Relaxed structures from a DFT study of S at the Σ13 (510)[001] symmetric tilt grain boundary in bcc Mo

They can include metastable forms and reference structures, such as a clean host or a free molecule. Learned potentials proposed many of the starting structures, and made any amorphous part.

A periodic cell (126 Mo and 1 S atoms), relaxed in r2SCAN with the first 18 atoms held:
127
Lattice="4.7262 8.0329 0 -4.7262 8.0329 0 0 0 26.3832" pbc="T T T"
Mo -3.151 6.823 0
Mo 0 6.823 0
Mo 3.151 6.823 0
Mo -3.151 9.971 0
Mo 0 9.97 0
Mo 3.151 9.97 0
Mo 0 3.778 1.269
Mo -1.575 11.81 1.269
Mo 1.575 11.81 1.269
Mo 0 0.577 1.606
Mo -1.575 8.61 1.606
Mo 1.575 8.61 1.606
Mo 0 0.577 24.777
Mo -1.575 8.61 24.777
Mo 1.575 8.61 24.777
Mo 0 3.778 25.114
Mo -1.575 11.81 25.114
Mo 1.575 11.81 25.114
Mo -1.575 5.63 2.177
Mo 1.576 5.63 2.178
Mo 0 13.662 2.18
Mo -3.15 10.49 2.966
Mo 0.001 10.49 2.967
Mo 3.152 10.491 2.966
Mo -3.15 7.406 3.439
Mo 0.001 7.407 3.439
Mo 3.151 7.408 3.439
Mo 0.001 4.346 4.154
Mo -1.573 12.38 4.153
Mo 1.576 12.38 4.153
Mo 0.002 1.219 4.716
Mo -1.573 9.255 4.72
Mo 1.576 9.255 4.721
Mo -1.574 6.18 5.305
Mo 1.577 6.181 5.305
Mo 0.001 14.21 5.305
Mo -1.576 3.084 5.965
Mo 1.577 3.084 5.964
Mo 0.001 11.118 5.969
Mo -3.148 8.029 6.569
Mo 0.002 8.032 6.569
Mo 3.151 8.03 6.569
Mo 0.001 4.95 7.175
Mo -1.572 12.982 7.178
Mo 1.574 12.981 7.178
Mo 0 1.845 7.799
Mo -1.574 9.88 7.822
Mo 1.574 9.881 7.823
Mo -1.573 6.805 8.415
Mo 1.574 6.806 8.415
Mo 0.001 14.84 8.409
Mo -1.578 3.684 8.981
Mo 1.578 3.685 8.979
Mo 0.001 11.721 8.993
Mo -3.14 8.643 9.693
Mo 3.142 8.643 9.693
Mo 0 8.651 9.704
Mo -3.161 5.581 10.195
Mo 0 5.583 10.181
Mo 3.161 5.582 10.193
Mo -0.001 2.381 10.808
Mo -1.568 10.44 10.934
Mo 1.565 10.442 10.935
Mo 0.002 15.486 11.55
Mo -1.572 7.459 11.559
Mo 1.576 7.46 11.56
Mo -1.601 4.307 11.876
Mo 1.599 4.309 11.872
Mo -0.006 12.284 11.922
S 0.003 2.954 13.193
Mo -3.156 6.103 13.192
Mo 3.161 6.102 13.192
Mo 0.002 6.15 13.192
Mo -3.075 9.24 13.191
Mo 3.08 9.238 13.188
Mo 0.002 9.269 13.192
Mo -1.594 4.307 14.511
Mo 1.605 4.307 14.51
Mo 0.008 12.284 14.462
Mo -1.572 7.46 14.824
Mo 1.579 7.46 14.823
Mo 0.003 15.487 14.834
Mo -1.563 10.441 15.449
Mo 1.57 10.44 15.45
Mo 0.003 2.38 15.576
Mo -3.158 5.581 16.189
Mo 0.002 5.584 16.203
Mo 3.164 5.58 16.189
Mo -3.138 8.643 16.691
Mo 3.144 8.642 16.691
Mo 0.002 8.65 16.679
Mo -1.576 3.685 17.404
Mo 1.58 3.684 17.404
Mo 0.002 11.721 17.391
Mo -1.572 6.807 17.969
Mo 1.576 6.807 17.969
Mo 0.002 14.842 17.976
Mo 0.001 1.845 18.585
Mo -1.573 9.881 18.561
Mo 1.575 9.882 18.561
Mo 0.001 4.951 19.208
Mo -1.573 12.982 19.205
Mo 1.574 12.981 19.205
Mo -3.148 8.029 19.814
Mo 0.002 8.033 19.815
Mo 3.151 8.03 19.814
Mo -1.574 3.084 20.42
Mo 1.579 3.084 20.42
Mo 0.003 11.118 20.416
Mo -1.574 6.18 21.078
Mo 1.578 6.18 21.079
Mo 0.002 14.21 21.078
Mo 0.001 1.218 21.667
Mo -1.573 9.254 21.663
Mo 1.576 9.254 21.663
Mo 0.001 4.347 22.229
Mo -1.573 12.38 22.23
Mo 1.576 12.38 22.23
Mo -3.149 7.407 22.945
Mo 0.001 7.408 22.945
Mo 3.152 7.408 22.945
Mo -3.149 10.491 23.417
Mo 0.001 10.49 23.416
Mo 3.152 10.491 23.417
Mo -1.574 5.631 24.207
Mo 1.576 5.63 24.207
Mo 0.001 13.663 24.203

A periodic cell (125 Mo and 1 S atoms), relaxed in r2SCAN with the first 18 atoms held:
126
Lattice="4.7262 8.0329 0 -4.7262 8.0329 0 0 0 26.3832" pbc="T T T"
Mo -3.151 6.823 0
Mo 0 6.823 0
Mo 3.151 6.823 0
Mo -3.151 9.971 0
Mo 0 9.97 0
Mo 3.151 9.97 0
Mo 0 3.778 1.269
Mo -1.575 11.81 1.269
Mo 1.575 11.81 1.269
Mo 0 0.577 1.606
Mo -1.575 8.61 1.606
Mo 1.575 8.61 1.606
Mo 0 0.577 24.777
Mo -1.575 8.61 24.777
Mo 1.575 8.61 24.777
Mo 0 3.778 25.114
Mo -1.575 11.81 25.114
Mo 1.575 11.81 25.114
Mo -1.575 5.631 2.205
Mo 1.576 5.631 2.205
Mo -0.001 13.665 2.203
Mo -3.15 10.501 2.986
Mo -0.001 10.498 2.983
Mo 3.152 10.498 2.982
Mo -3.15 7.417 3.461
Mo 0.001 7.415 3.465
Mo 3.151 7.415 3.465
Mo 0.002 4.356 4.187
Mo -1.576 12.389 4.188
Mo 1.576 12.389 4.181
Mo 0.002 1.236 4.754
Mo -1.576 9.268 4.755
Mo 1.576 9.266 4.751
Mo -1.574 6.194 5.349
Mo 1.575 6.19 5.345
Mo 0 14.227 5.347
Mo -1.577 3.097 6.005
Mo 1.574 3.103 6.025
Mo 0 11.13 6.004
Mo -3.151 8.046 6.61
Mo 0 8.045 6.615
Mo 3.15 8.046 6.615
Mo -0.001 4.965 7.231
Mo -1.575 12.998 7.231
Mo 1.575 12.989 7.214
Mo -0.002 1.86 7.881
Mo -1.576 9.893 7.881
Mo 1.574 9.897 7.874
Mo -1.582 6.83 8.46
Mo 1.575 6.822 8.465
Mo 0.006 14.863 8.46
Mo -1.568 3.7 9.042
Mo -0.01 11.732 9.04
Mo 1.574 3.682 9.063
Mo -0.014 8.672 9.749
Mo 3.162 8.674 9.748
Mo -3.152 8.69 9.776
Mo -3.153 5.601 10.201
Mo 0.025 5.574 10.273
Mo 3.122 5.578 10.27
Mo 1.571 10.417 10.979
Mo 0.03 2.463 11.055
Mo -1.61 10.496 11.052
Mo -1.578 7.466 11.585
Mo 1.576 7.538 11.59
Mo 0.004 15.501 11.585
S 1.575 4.364 11.778
Mo -1.677 4.237 11.938
Mo 0.089 12.275 11.933
Mo -3.15 6.082 13.195
Mo 0.009 6.09 13.152
Mo 3.147 6.095 13.153
Mo -0.02 9.258 13.223
Mo 3.173 9.261 13.223
Mo -3.15 9.138 13.262
Mo 1.58 4.177 14.23
Mo -1.56 4.242 14.442
Mo -0.001 12.274 14.442
Mo -1.563 7.422 14.784
Mo 1.579 7.418 14.775
Mo -0.003 15.455 14.785
Mo 0.019 2.381 15.347
Mo -1.585 10.415 15.345
Mo 1.581 10.413 15.367
Mo 0.031 5.523 16.116
Mo 3.128 5.521 16.113
Mo -3.147 5.549 16.157
Mo -3.147 8.636 16.642
Mo 0.006 8.624 16.623
Mo 3.151 8.624 16.623
Mo -1.569 3.661 17.337
Mo 1.579 3.663 17.292
Mo 0.001 11.694 17.338
Mo -1.571 6.788 17.913
Mo 1.578 6.779 17.904
Mo 0 14.82 17.913
Mo 0.004 1.828 18.501
Mo -1.573 9.861 18.501
Mo 1.578 9.862 18.505
Mo 0.005 4.926 19.151
Mo -1.575 12.96 19.151
Mo 1.578 12.959 19.165
Mo -3.148 8.013 19.774
Mo 0.003 8.014 19.767
Mo 3.153 8.014 19.767
Mo -1.573 3.07 20.377
Mo 1.578 3.069 20.366
Mo 0.003 11.102 20.378
Mo -1.572 6.168 21.037
Mo 1.579 6.167 21.036
Mo 0.002 14.201 21.037
Mo 0.003 1.212 21.63
Mo -1.573 9.245 21.63
Mo 1.578 9.244 21.63
Mo 0.003 4.336 22.198
Mo -1.574 12.369 22.197
Mo 1.577 12.368 22.2
Mo -3.149 7.404 22.92
Mo 0.001 7.403 22.918
Mo 3.152 7.403 22.917
Mo -3.15 10.488 23.398
Mo 0.002 10.487 23.401
Mo 3.153 10.487 23.4
Mo -1.575 5.627 24.177
Mo 1.577 5.626 24.179
Mo 0 13.659 24.177

A periodic cell (125 Mo and 1 S atoms), relaxed in r2SCAN with the first 18 atoms held:
126
Lattice="4.7262 8.0329 0 -4.7262 8.0329 0 0 0 26.3832" pbc="T T T"
Mo -3.151 6.823 0
Mo 0 6.823 0
Mo 3.151 6.823 0
Mo -3.151 9.971 0
Mo 0 9.97 0
Mo 3.151 9.97 0
Mo 0 3.778 1.269
Mo -1.575 11.81 1.269
Mo 1.575 11.81 1.269
Mo 0 0.577 1.606
Mo -1.575 8.61 1.606
Mo 1.575 8.61 1.606
Mo 0 0.577 24.777
Mo -1.575 8.61 24.777
Mo 1.575 8.61 24.777
Mo 0 3.778 25.114
Mo -1.575 11.81 25.114
Mo 1.575 11.81 25.114
Mo -1.594 5.63 2.205
Mo 1.557 5.629 2.205
Mo -0.018 13.663 2.202
Mo -3.179 10.493 2.984
Mo -0.029 10.493 2.982
Mo 3.123 10.493 2.982
Mo -3.181 7.409 3.463
Mo -0.03 7.409 3.462
Mo 3.119 7.409 3.464
Mo -0.048 4.348 4.184
Mo -1.626 12.379 4.181
Mo 1.527 12.378 4.178
Mo -0.049 1.224 4.748
Mo 1.525 9.255 4.75
Mo -1.626 9.256 4.751
Mo -1.637 6.181 5.347
Mo 1.511 6.179 5.349
Mo -0.064 14.213 5.342
Mo -1.647 3.082 6.003
Mo 1.5 3.083 6.013
Mo -0.074 11.115 6.002
Mo -3.228 8.031 6.613
Mo -0.078 8.029 6.607
Mo 3.072 8.03 6.613
Mo -0.086 4.947 7.236
Mo -1.665 12.978 7.222
Mo 1.487 12.975 7.209
Mo -0.096 1.847 7.873
Mo -1.675 9.882 7.878
Mo 1.478 9.873 7.872
Mo -1.671 6.811 8.47
Mo 1.477 6.805 8.473
Mo -0.099 14.838 8.465
Mo -1.693 3.674 9.033
Mo -0.122 11.716 9.037
Mo 1.461 3.682 9.07
Mo -0.11 8.645 9.757
Mo -3.259 8.661 9.756
Mo 3.051 8.657 9.755
Mo 1.43 13.6 10.215
Mo -0.163 5.554 10.253
Mo 3 5.567 10.252
Mo -0.148 2.412 11.024
Mo -1.758 10.449 11.015
Mo 1.43 10.429 10.989
Mo 1.463 7.448 11.643
Mo -1.614 7.45 11.641
Mo -0.081 15.493 11.567
Mo -1.816 4.252 11.931
Mo -0.197 12.246 11.938
Mo 1.292 4.353 12.013
Mo -3.227 6.098 13.171
Mo 3.224 6.097 13.213
S 0 6.248 13.191
Mo -3.135 9.223 13.206
Mo 3.133 9.223 13.175
Mo -0.002 9.402 13.193
Mo -1.299 4.353 14.372
Mo 0.194 12.25 14.444
Mo 1.811 4.255 14.454
Mo -1.464 7.447 14.74
Mo 1.612 7.452 14.742
Mo 0.079 15.494 14.815
Mo 0.146 2.412 15.358
Mo -1.432 10.429 15.391
Mo 1.755 10.449 15.367
Mo -3.005 5.568 16.131
Mo 0.158 5.554 16.129
Mo -1.434 13.601 16.168
Mo 0.106 8.646 16.625
Mo -3.053 8.656 16.627
Mo 3.257 8.662 16.627
Mo -1.466 3.681 17.314
Mo 0.117 11.716 17.346
Mo 1.688 3.674 17.351
Mo -1.478 6.806 17.911
Mo 1.669 6.812 17.913
Mo 0.097 14.839 17.919
Mo 0.092 1.847 18.51
Mo -1.481 9.874 18.509
Mo 1.672 9.882 18.505
Mo 0.084 4.948 19.145
Mo -1.489 12.975 19.174
Mo 1.663 12.978 19.161
Mo -3.073 8.03 19.77
Mo 0.076 8.029 19.776
Mo 3.227 8.031 19.77
Mo -1.501 3.083 20.372
Mo 1.647 3.08 20.38
Mo 0.074 11.115 20.381
Mo -1.512 6.179 21.035
Mo 1.636 6.179 21.035
Mo 0.063 14.213 21.042
Mo 0.049 1.222 21.634
Mo -1.525 9.254 21.633
Mo 1.625 9.254 21.631
Mo 0.048 4.347 22.199
Mo -1.528 12.378 22.205
Mo 1.625 12.378 22.202
Mo -3.12 7.409 22.92
Mo 0.031 7.41 22.921
Mo 3.18 7.41 22.92
Mo -3.124 10.492 23.402
Mo 0.027 10.494 23.401
Mo 3.179 10.493 23.399
Mo -1.559 5.629 24.179
Mo 1.592 5.629 24.18
Mo 0.017 13.663 24.183

A periodic cell (125 Mo and 1 S atoms), relaxed in r2SCAN with the first 18 atoms held:
126
Lattice="4.7262 8.0329 0 -4.7262 8.0329 0 0 0 26.3832" pbc="T T T"
Mo -3.151 6.823 0
Mo 0 6.823 0
Mo 3.151 6.823 0
Mo -3.151 9.971 0
Mo 0 9.97 0
Mo 3.151 9.97 0
Mo 0 3.778 1.269
Mo -1.575 11.81 1.269
Mo 1.575 11.81 1.269
Mo 0 0.577 1.606
Mo -1.575 8.61 1.606
Mo 1.575 8.61 1.606
Mo 0 0.577 24.777
Mo -1.575 8.61 24.777
Mo 1.575 8.61 24.777
Mo 0 3.778 25.114
Mo -1.575 11.81 25.114
Mo 1.575 11.81 25.114
Mo -1.577 5.631 2.184
Mo 1.574 5.632 2.184
Mo -0.001 13.664 2.185
Mo -3.152 10.495 2.967
Mo -0.001 10.494 2.969
Mo 3.149 10.494 2.969
Mo -3.152 7.41 3.443
Mo -0.001 7.41 3.441
Mo 3.149 7.411 3.441
Mo -0.003 4.351 4.158
Mo -1.576 12.385 4.158
Mo 1.573 12.383 4.157
Mo -0.003 1.225 4.722
Mo -1.577 9.258 4.722
Mo 1.573 9.26 4.724
Mo -1.579 6.186 5.315
Mo 1.573 6.186 5.314
Mo -0.002 14.218 5.315
Mo -1.58 3.092 5.973
Mo 1.571 3.09 5.968
Mo -0.003 11.124 5.973
Mo -3.154 8.036 6.574
Mo -0.003 8.037 6.576
Mo 3.147 8.038 6.576
Mo -0.007 4.96 7.186
Mo -1.578 12.993 7.186
Mo 1.571 12.99 7.187
Mo -0.012 1.861 7.811
Mo -1.575 9.894 7.811
Mo 1.57 9.887 7.83
Mo -1.577 6.806 8.426
Mo 1.57 6.807 8.434
Mo -0.009 14.838 8.426
Mo -1.587 3.7 9.003
Mo 1.57 3.694 8.983
Mo 0.001 11.734 9.003
Mo -3.157 8.646 9.641
Mo 0.003 8.653 9.7
Mo 3.136 8.653 9.7
Mo -3.158 5.572 10.216
Mo -0.004 5.58 10.216
Mo 3.139 5.579 10.215
Mo -0.031 2.44 10.872
Mo -1.565 10.474 10.871
Mo 1.565 10.441 10.951
Mo -1.57 7.462 11.559
Mo 1.572 7.469 11.585
Mo -0.013 15.492 11.556
Mo -1.58 4.225 11.937
Mo 1.559 4.338 11.938
Mo -0.024 12.256 11.937
S -3.158 9.244 12.271
Mo -3.149 6.065 13.239
Mo -0.02 6.119 13.2
Mo 3.174 6.118 13.2
Mo 0.062 9.275 13.306
Mo 3.086 9.276 13.318
Mo -1.543 4.249 14.468
Mo 1.591 4.327 14.519
Mo -0.001 12.282 14.469
Mo -1.559 7.448 14.847
Mo 1.582 7.473 14.808
Mo -0.004 15.478 14.848
Mo 1.588 10.44 15.412
Mo 0.016 2.421 15.475
Mo -1.565 10.454 15.477
Mo -3.142 5.568 16.204
Mo 0.008 5.6 16.185
Mo 3.16 5.6 16.185
Mo -3.143 8.649 16.679
Mo 0.002 8.666 16.683
Mo 3.163 8.666 16.683
Mo -1.563 3.695 17.374
Mo 1.583 3.689 17.404
Mo 0.004 11.726 17.375
Mo -1.57 6.812 17.969
Mo 1.582 6.825 17.957
Mo 0.007 14.844 17.97
Mo 1.582 9.891 18.546
Mo 0.006 1.856 18.562
Mo -1.569 9.889 18.563
Mo 0.008 4.954 19.198
Mo -1.571 12.988 19.197
Mo 1.581 12.987 19.209
Mo -3.145 8.037 19.807
Mo 0.006 8.035 19.813
Mo 3.156 8.036 19.814
Mo -1.57 3.092 20.406
Mo 1.581 3.089 20.421
Mo 0.007 11.124 20.407
Mo -1.569 6.182 21.073
Mo 1.581 6.185 21.071
Mo 0.005 14.215 21.072
Mo 0.003 1.224 21.659
Mo -1.57 9.257 21.659
Mo 1.58 9.258 21.656
Mo 0.004 4.351 22.224
Mo -1.57 12.383 22.223
Mo 1.58 12.382 22.228
Mo -3.148 7.41 22.939
Mo 0.004 7.41 22.943
Mo 3.153 7.411 22.944
Mo -3.148 10.492 23.418
Mo 0.002 10.494 23.412
Mo 3.154 10.495 23.412
Mo -1.574 5.632 24.205
Mo 1.577 5.631 24.202
Mo 0.001 13.664 24.203

A slab (126 Mo and 1 S atoms), relaxed in r2SCAN with the first 18 atoms held:
127
Lattice="4.7262 8.0329 0 -4.7262 8.0329 0 0 0 38.15" pbc="T T F"
Mo -0.001 0.581 16.855
Mo -1.576 8.614 16.855
Mo 1.574 8.614 16.855
Mo -0.001 3.778 17.191
Mo -1.576 11.811 17.191
Mo 1.574 11.811 17.191
Mo -3.152 6.834 18.464
Mo -0.001 6.834 18.464
Mo 3.15 6.834 18.464
Mo -3.152 9.975 18.459
Mo -0.001 9.975 18.459
Mo 3.15 9.975 18.459
Mo -0.001 3.777 19.731
Mo -1.576 11.81 19.731
Mo 1.574 11.81 19.731
Mo -0.001 0.579 20.065
Mo -1.576 8.612 20.065
Mo 1.574 8.612 20.065
Mo -1.576 4.219 6.505
Mo 1.574 4.219 6.505
Mo -0.001 12.252 6.505
Mo -1.576 7.396 7.108
Mo 1.575 7.395 7.108
Mo -0.001 15.429 7.108
Mo -0.001 2.527 7.527
Mo -1.576 10.56 7.527
Mo 1.574 10.56 7.527
Mo -3.152 5.578 8.118
Mo -0.001 5.578 8.118
Mo 3.15 5.578 8.118
Mo -3.152 8.633 8.733
Mo -0.001 8.633 8.733
Mo 3.15 8.633 8.733
Mo -1.576 3.69 9.407
Mo 1.575 3.69 9.407
Mo -0.001 11.723 9.407
Mo -1.576 6.794 10.054
Mo 1.575 6.794 10.054
Mo -0.001 14.827 10.054
Mo -0.001 1.84 10.616
Mo -1.576 9.873 10.616
Mo 1.574 9.873 10.616
Mo -0.001 4.947 11.226
Mo -1.576 12.98 11.225
Mo 1.574 12.98 11.225
Mo -3.152 8.028 11.87
Mo -0.001 8.028 11.87
Mo 3.15 8.028 11.87
Mo -1.576 3.087 12.464
Mo 1.574 3.087 12.464
Mo -0.001 11.12 12.464
Mo -1.576 6.18 13.14
Mo 1.574 6.18 13.14
Mo -0.001 14.213 13.14
Mo -0.001 1.228 13.719
Mo -1.576 9.261 13.719
Mo 1.575 9.261 13.719
Mo -0.001 4.35 14.279
Mo -1.577 12.382 14.279
Mo 1.575 12.382 14.279
Mo -3.152 7.412 15.007
Mo -0.001 7.412 15.007
Mo 3.15 7.412 15.007
Mo -3.152 10.496 15.479
Mo -0.001 10.495 15.479
Mo 3.15 10.496 15.479
Mo -1.576 5.632 16.269
Mo 1.574 5.632 16.269
Mo -0.001 13.665 16.268
Mo -1.576 5.629 20.655
Mo 1.574 5.629 20.655
Mo -0.001 13.664 20.656
Mo -3.152 10.497 21.437
Mo -0.001 10.497 21.436
Mo 3.15 10.497 21.437
Mo -3.152 7.41 21.91
Mo -0.001 7.411 21.909
Mo 3.15 7.41 21.91
Mo -0.001 4.35 22.641
Mo -1.577 12.382 22.639
Mo 1.575 12.382 22.639
Mo -0.001 1.229 23.194
Mo -1.576 9.26 23.198
Mo 1.574 9.26 23.198
Mo -1.575 6.184 23.788
Mo 1.573 6.184 23.788
Mo -0.001 14.217 23.791
Mo -1.576 3.096 24.466
Mo 1.574 3.096 24.466
Mo -0.001 11.128 24.459
Mo -3.151 8.03 25.04
Mo -0.001 8.03 25.039
Mo 3.149 8.03 25.04
Mo -0.001 4.952 25.688
Mo -1.577 12.978 25.677
Mo 1.575 12.978 25.677
Mo -0.001 1.86 26.303
Mo -1.578 9.888 26.301
Mo 1.576 9.888 26.301
Mo -1.579 6.794 26.902
Mo 1.578 6.794 26.902
Mo -0.001 14.839 26.905
Mo -0.001 11.733 27.537
Mo -1.586 3.712 27.553
Mo 1.584 3.712 27.553
Mo -0.001 8.647 28.122
Mo -3.153 8.655 28.121
Mo 3.151 8.655 28.121
Mo -3.169 5.542 28.728
Mo 3.167 5.542 28.728
Mo -0.001 5.54 28.772
Mo -0.001 2.445 29.392
Mo -1.576 10.494 29.429
Mo 1.574 10.494 29.429
Mo -1.595 7.397 29.991
Mo 1.593 7.397 29.991
Mo -0.001 15.45 30.028
Mo -0.001 12.436 30.606
Mo -1.61 4.38 30.667
Mo 1.608 4.38 30.667
Mo -0.001 9.037 31.135
Mo -3.131 9.316 31.086
Mo 3.13 9.316 31.086
Mo -3.114 6.099 31.645
Mo 3.112 6.099 31.645
Mo -0.001 6.416 31.696
S -0.001 2.977 31.989

A slab (126 Mo and 1 S atoms), relaxed in r2SCAN with the first 18 atoms held:
127
Lattice="4.7262 8.0329 0 -4.7262 8.0329 0 0 0 38.15" pbc="T T F"
Mo -0.001 0.581 16.855
Mo -1.576 8.614 16.855
Mo 1.574 8.614 16.855
Mo -0.001 3.778 17.191
Mo -1.576 11.811 17.191
Mo 1.574 11.811 17.191
Mo -3.152 6.834 18.464
Mo -0.001 6.834 18.464
Mo 3.15 6.834 18.464
Mo -3.152 9.975 18.459
Mo -0.001 9.975 18.459
Mo 3.15 9.975 18.459
Mo -0.001 3.777 19.731
Mo -1.576 11.81 19.731
Mo 1.574 11.81 19.731
Mo -0.001 0.579 20.065
Mo -1.576 8.612 20.065
Mo 1.574 8.612 20.065
Mo -1.578 4.214 6.505
Mo 1.573 4.215 6.506
Mo -0.003 12.247 6.505
Mo -1.578 7.392 7.108
Mo 1.573 7.39 7.108
Mo -0.003 15.424 7.108
Mo -0.003 2.523 7.527
Mo -1.578 10.556 7.527
Mo 1.573 10.556 7.527
Mo -3.153 5.574 8.119
Mo -0.003 5.574 8.119
Mo 3.148 5.574 8.119
Mo -3.153 8.629 8.734
Mo -0.002 8.629 8.734
Mo 3.148 8.629 8.734
Mo -1.578 3.687 9.407
Mo 1.573 3.687 9.407
Mo -0.002 11.72 9.407
Mo -1.578 6.791 10.054
Mo 1.573 6.791 10.054
Mo -0.002 14.824 10.054
Mo -0.002 1.836 10.616
Mo -1.578 9.869 10.616
Mo 1.573 9.869 10.616
Mo -0.002 4.944 11.226
Mo -1.578 12.977 11.226
Mo 1.573 12.977 11.226
Mo -3.153 8.025 11.87
Mo -0.002 8.025 11.87
Mo 3.149 8.025 11.87
Mo -1.577 3.085 12.464
Mo 1.573 3.085 12.464
Mo -0.002 11.118 12.464
Mo -1.577 6.178 13.14
Mo 1.573 6.178 13.14
Mo -0.002 14.211 13.14
Mo -0.002 1.225 13.719
Mo -1.577 9.258 13.719
Mo 1.574 9.258 13.719
Mo -0.002 4.347 14.28
Mo -1.577 12.38 14.28
Mo 1.574 12.38 14.279
Mo -3.152 7.41 15.007
Mo -0.001 7.41 15.007
Mo 3.149 7.41 15.008
Mo -3.152 10.494 15.479
Mo -0.001 10.494 15.478
Mo 3.149 10.494 15.479
Mo -1.577 5.631 16.269
Mo 1.574 5.631 16.269
Mo -0.001 13.664 16.269
Mo -1.577 5.63 20.655
Mo 1.574 5.63 20.656
Mo -0.001 13.664 20.656
Mo -3.152 10.5 21.436
Mo -0.001 10.5 21.436
Mo 3.149 10.499 21.438
Mo -3.152 7.413 21.909
Mo -0.001 7.413 21.909
Mo 3.149 7.413 21.909
Mo -0.001 4.352 22.64
Mo -1.577 12.386 22.64
Mo 1.574 12.385 22.64
Mo -0.001 1.231 23.196
Mo -1.577 9.264 23.198
Mo 1.573 9.264 23.196
Mo -1.577 6.19 23.79
Mo 1.573 6.188 23.795
Mo -0.001 14.221 23.795
Mo -1.577 3.102 24.463
Mo 1.574 3.099 24.46
Mo -0.002 11.132 24.46
Mo -3.152 8.035 25.037
Mo -0.002 8.035 25.037
Mo 3.149 8.034 25.034
Mo -0.001 4.956 25.681
Mo -1.577 12.984 25.683
Mo 1.573 12.989 25.681
Mo -0.004 1.864 26.299
Mo -1.577 9.893 26.298
Mo 1.575 9.897 26.299
Mo -1.577 6.801 26.905
Mo 1.578 6.809 26.918
Mo -0.006 14.842 26.918
Mo -1.577 3.713 27.535
Mo 1.573 3.71 27.539
Mo -0.002 11.743 27.539
Mo -3.164 8.668 28.114
Mo 0.01 8.668 28.114
Mo 3.149 8.666 28.108
Mo 3.149 5.543 28.743
Mo -3.176 5.538 28.754
Mo 0.021 5.538 28.754
Mo -0.015 2.467 29.43
Mo -1.578 10.498 29.423
Mo 1.586 10.5 29.43
Mo -1.577 7.41 29.928
Mo 1.59 7.431 30.035
Mo -0.019 15.464 30.035
Mo -1.577 4.385 30.595
Mo 1.59 4.362 30.62
Mo -0.019 12.395 30.62
Mo 3.149 9.362 31.05
Mo -3.071 9.151 31.125
Mo -0.085 9.152 31.125
Mo 3.149 6.034 31.65
Mo -3.102 6.228 31.654
Mo -0.053 6.228 31.654
S -1.577 7.941 32.752

A slab (126 Mo and 1 S atoms), relaxed in r2SCAN with the first 18 atoms held:
127
Lattice="4.7262 8.0329 0 -4.7262 8.0329 0 0 0 38.15" pbc="T T F"
Mo -0.001 0.581 16.855
Mo -1.576 8.614 16.855
Mo 1.574 8.614 16.855
Mo -0.001 3.778 17.191
Mo -1.576 11.811 17.191
Mo 1.574 11.811 17.191
Mo -3.152 6.834 18.464
Mo -0.001 6.834 18.464
Mo 3.15 6.834 18.464
Mo -3.152 9.975 18.459
Mo -0.001 9.975 18.459
Mo 3.15 9.975 18.459
Mo -0.001 3.777 19.731
Mo -1.576 11.81 19.731
Mo 1.574 11.81 19.731
Mo -0.001 0.579 20.065
Mo -1.576 8.612 20.065
Mo 1.574 8.612 20.065
S -0.001 3.019 5.077
Mo -1.595 4.197 6.429
Mo 1.592 4.197 6.43
Mo -0.002 12.363 6.521
Mo -1.586 7.36 7.109
Mo 1.583 7.358 7.109
Mo -0.003 15.46 7.099
Mo -0.002 2.443 7.517
Mo -1.578 10.586 7.55
Mo 1.575 10.586 7.55
Mo -3.167 5.604 8.137
Mo -0.002 5.569 8.11
Mo 3.164 5.604 8.137
Mo -3.142 8.633 8.737
Mo -0.002 8.623 8.732
Mo 3.139 8.633 8.737
Mo -1.579 3.687 9.38
Mo 1.576 3.687 9.38
Mo -0.001 11.72 9.403
Mo -1.575 6.789 10.059
Mo 1.572 6.789 10.059
Mo -0.001 14.821 10.061
Mo -0.001 1.844 10.607
Mo -1.573 9.872 10.622
Mo 1.57 9.872 10.622
Mo -0.002 4.942 11.216
Mo -1.577 12.978 11.236
Mo 1.574 12.978 11.236
Mo -3.152 8.029 11.872
Mo -0.001 8.027 11.867
Mo 3.149 8.029 11.872
Mo -1.577 3.086 12.456
Mo 1.574 3.086 12.456
Mo -0.001 11.119 12.461
Mo -1.576 6.176 13.141
Mo 1.574 6.176 13.141
Mo -0.001 14.209 13.141
Mo -0.001 1.225 13.719
Mo -1.577 9.258 13.722
Mo 1.575 9.258 13.722
Mo -0.001 4.345 14.278
Mo -1.577 12.378 14.282
Mo 1.575 12.378 14.282
Mo -3.152 7.41 15.009
Mo -0.001 7.409 15.005
Mo 3.149 7.41 15.009
Mo -3.153 10.494 15.477
Mo -0.001 10.493 15.478
Mo 3.151 10.494 15.477
Mo -1.576 5.631 16.268
Mo 1.574 5.631 16.268
Mo -0.001 13.664 16.269
Mo -1.576 5.63 20.657
Mo 1.574 5.63 20.657
Mo -0.001 13.663 20.656
Mo -3.152 10.498 21.437
Mo -0.001 10.499 21.438
Mo 3.15 10.498 21.437
Mo -3.152 7.411 21.91
Mo -0.001 7.41 21.91
Mo 3.15 7.411 21.91
Mo -0.001 4.348 22.64
Mo -1.577 12.381 22.64
Mo 1.574 12.381 22.64
Mo -0.001 1.226 23.199
Mo -1.577 9.259 23.199
Mo 1.574 9.259 23.199
Mo -1.577 6.184 23.797
Mo 1.574 6.184 23.797
Mo -0.001 14.217 23.797
Mo -1.577 3.097 24.465
Mo 1.574 3.097 24.465
Mo -0.001 11.13 24.465
Mo -3.152 8.028 25.034
Mo -0.001 8.028 25.034
Mo 3.149 8.028 25.034
Mo -0.001 4.947 25.68
Mo -1.577 12.98 25.68
Mo 1.574 12.98 25.68
Mo -0.002 1.854 26.3
Mo -1.577 9.887 26.3
Mo 1.574 9.887 26.3
Mo -1.577 6.797 26.915
Mo 1.574 6.797 26.915
Mo -0.002 14.83 26.915
Mo -1.577 3.7 27.545
Mo 1.574 3.7 27.545
Mo -0.002 11.733 27.545
Mo -3.152 8.649 28.105
Mo -0.002 8.649 28.104
Mo 3.149 8.649 28.105
Mo -3.153 5.544 28.745
Mo -0.002 5.544 28.745
Mo 3.149 5.544 28.745
Mo -0.002 2.454 29.432
Mo -1.577 10.487 29.432
Mo 1.574 10.487 29.432
Mo -1.577 7.432 30.031
Mo 1.574 7.432 30.032
Mo -0.002 15.465 30.032
Mo -1.577 4.387 30.625
Mo 1.574 4.388 30.625
Mo -0.002 12.421 30.625
Mo -3.151 9.245 31.053
Mo -0.003 9.243 31.053
Mo 3.148 9.247 31.052
Mo -3.153 6.082 31.649
Mo -0.002 6.082 31.649
Mo 3.149 6.081 31.649
